Relaxed surfaces of PtPdSi2 (Pmn21)

Miller indices refer to the conventional cell with roughly a = 3.5 Å, b = 5.6 Å, c = 6.0 Å. A slab's termination, or an adsorbate's site, needn't be the most stable one. Unless it was free, the lattice is the bulk crystal's, which may come from another functional.

A (101) slab (6 Pd, 6 Pt and 12 Si atoms), relaxed in RPBE with the first 14 atoms held:
24
Lattice="5.6623 0 0 0 7.0806 0 0 0 22.4849" pbc="T T F"
Si 3.264 1.101 6.007
Si 2.399 4.641 6.007
Pt 1.445 2.528 6.876
Pt 4.218 6.068 6.876
Pd 4.218 3.182 7.064
Pd 1.445 6.723 7.064
Si 5.293 1.098 7.822
Si 0.37 4.639 7.822
Si 2.411 3.054 8.979
Si 3.252 6.594 8.979
Pt 1.424 0.945 9.817
Pt 4.238 4.485 9.817
Pd 4.245 1.543 10.168
Pd 1.417 5.083 10.168
Si 0.336 2.995 10.956
Si 5.327 6.536 10.956
Si 2.416 1.392 12.136
Si 3.247 4.932 12.136
Pt 4.314 2.817 12.867
Pt 1.348 6.358 12.867
Pd 1.43 3.5 13.058
Pd 4.232 7.04 13.058
Si 0.428 1.377 13.921
Si 5.235 4.918 13.921

A (101) slab (6 Pd, 6 Pt and 12 Si atoms), relaxed in RPBE with the first 14 atoms held:
24
Lattice="5.6623 0 0 0 7.0806 0 0 0 22.4849" pbc="T T F"
Si 0.429 1.382 6.041
Si 5.233 4.922 6.041
Pd 1.444 3.509 6.88
Pd 4.219 7.049 6.88
Pt 4.322 2.826 7.112
Pt 1.341 6.366 7.112
Si 2.421 1.4 7.844
Si 3.242 4.94 7.844
Si 0.38 2.974 8.979
Si 5.282 6.514 8.979
Pd 4.245 1.543 9.817
Pd 1.417 5.083 9.817
Pt 1.424 0.945 10.168
Pt 4.238 4.485 10.168
Si 2.465 3.037 10.952
Si 3.198 6.578 10.952
Si 5.286 1.099 12.151
Si 0.377 4.639 12.151
Pd 4.225 3.184 12.913
Pd 1.437 6.724 12.913
Pt 1.455 2.533 13.054
Pt 4.207 6.073 13.054
Si 3.259 1.098 13.95
Si 2.403 4.638 13.95

A (101) slab with H added as an adsorbate (1 H, 6 Pd, 6 Pt and 12 Si atoms), relaxed in RPBE with the first 14 atoms held:
25
Lattice="5.6623 0 0 0 7.0806 0 0 0 22.4849" pbc="T T F"
Si 3.264 1.101 6.007
Si 2.399 4.641 6.007
Pt 1.445 2.528 6.876
Pt 4.218 6.068 6.876
Pd 4.218 3.182 7.064
Pd 1.445 6.723 7.064
Si 5.293 1.098 7.822
Si 0.37 4.639 7.822
Si 2.411 3.054 8.979
Si 3.252 6.594 8.979
Pt 1.424 0.945 9.817
Pt 4.238 4.485 9.817
Pd 4.245 1.543 10.168
Pd 1.417 5.083 10.168
Si 0.334 2.999 10.948
Si 5.329 6.54 10.929
Si 2.363 1.382 12.131
Si 3.201 4.921 12.159
Pt 4.277 2.806 12.853
Pt 1.301 6.351 12.932
Pd 4.192 7.035 13.007
Pd 1.402 3.477 13.083
Si 0.381 1.367 13.888
Si 5.208 4.887 13.901
H 4.811 4.969 15.346

A (101) slab with H added as an adsorbate (1 H, 6 Pd, 6 Pt and 12 Si atoms), relaxed in RPBE with the first 14 atoms held:
25
Lattice="5.6623 0 0 0 7.0806 0 0 0 22.4849" pbc="T T F"
Si 0.429 1.382 6.041
Si 5.233 4.922 6.041
Pd 1.444 3.509 6.88
Pd 4.219 7.049 6.88
Pt 4.322 2.826 7.112
Pt 1.341 6.366 7.112
Si 2.421 1.4 7.844
Si 3.242 4.94 7.844
Si 0.38 2.974 8.979
Si 5.282 6.514 8.979
Pd 4.245 1.543 9.817
Pd 1.417 5.083 9.817
Pt 1.424 0.945 10.168
Pt 4.238 4.485 10.168
Si 2.466 3.035 10.929
Si 3.198 6.575 10.952
Si 5.236 1.106 12.156
Si 0.34 4.632 12.182
Pd 1.399 6.719 12.875
Pt 1.44 2.529 13.019
Pd 4.197 3.183 12.988
Pt 4.175 6.08 13.084
Si 3.221 1.087 13.919
Si 2.376 4.648 13.951
H 1.999 4.679 15.405

A (101) slab with CO added as an adsorbate (1 C, 1 O, 6 Pd, 6 Pt and 12 Si atoms), relaxed in RPBE with the first 14 atoms held:
26
Lattice="5.6623 0 0 0 7.0806 0 0 0 22.4849" pbc="T T F"
Si 0.429 1.382 6.041
Si 5.233 4.922 6.041
Pd 1.444 3.509 6.88
Pd 4.219 7.049 6.88
Pt 4.322 2.826 7.112
Pt 1.341 6.366 7.112
Si 2.421 1.4 7.844
Si 3.242 4.94 7.844
Si 0.38 2.974 8.979
Si 5.282 6.514 8.979
Pd 4.245 1.543 9.817
Pd 1.417 5.083 9.817
Pt 1.424 0.945 10.168
Pt 4.238 4.485 10.168
Si 2.444 3.045 10.938
Si 3.2 6.568 10.94
Si 5.325 1.106 12.138
Si 0.42 4.67 12.171
Pd 4.25 3.208 12.867
Pd 1.455 6.74 12.965
Pt 1.449 2.575 13.073
Pt 4.229 6.088 13.063
Si 3.258 1.142 13.831
Si 2.447 4.653 13.964
C 3.705 1.288 15.621
O 3.988 1.378 16.742

A (101) slab with CO added as an adsorbate (1 C, 1 O, 6 Pd, 6 Pt and 12 Si atoms), relaxed in RPBE with the first 14 atoms held:
26
Lattice="5.6623 0 0 0 7.0806 0 0 0 22.4849" pbc="T T F"
Si 0.429 1.382 6.041
Si 5.233 4.922 6.041
Pd 1.444 3.509 6.88
Pd 4.219 7.049 6.88
Pt 4.322 2.826 7.112
Pt 1.341 6.366 7.112
Si 2.421 1.4 7.844
Si 3.242 4.94 7.844
Si 0.38 2.974 8.979
Si 5.282 6.514 8.979
Pd 4.245 1.543 9.817
Pd 1.417 5.083 9.817
Pt 1.424 0.945 10.168
Pt 4.238 4.485 10.168
Si 3.238 6.597 10.846
Si 2.488 3.012 11.058
Si 5.274 1.097 12.192
Si 0.384 4.474 12.203
Pd 1.417 6.622 12.618
Pt 4.242 6.029 12.9
Pd 4.225 3.094 13.037
Pt 1.488 2.474 13.197
Si 2.465 4.781 14.018
Si 2.959 0.638 14.164
C 2.346 6.21 15.561
O 2.023 6.208 16.698
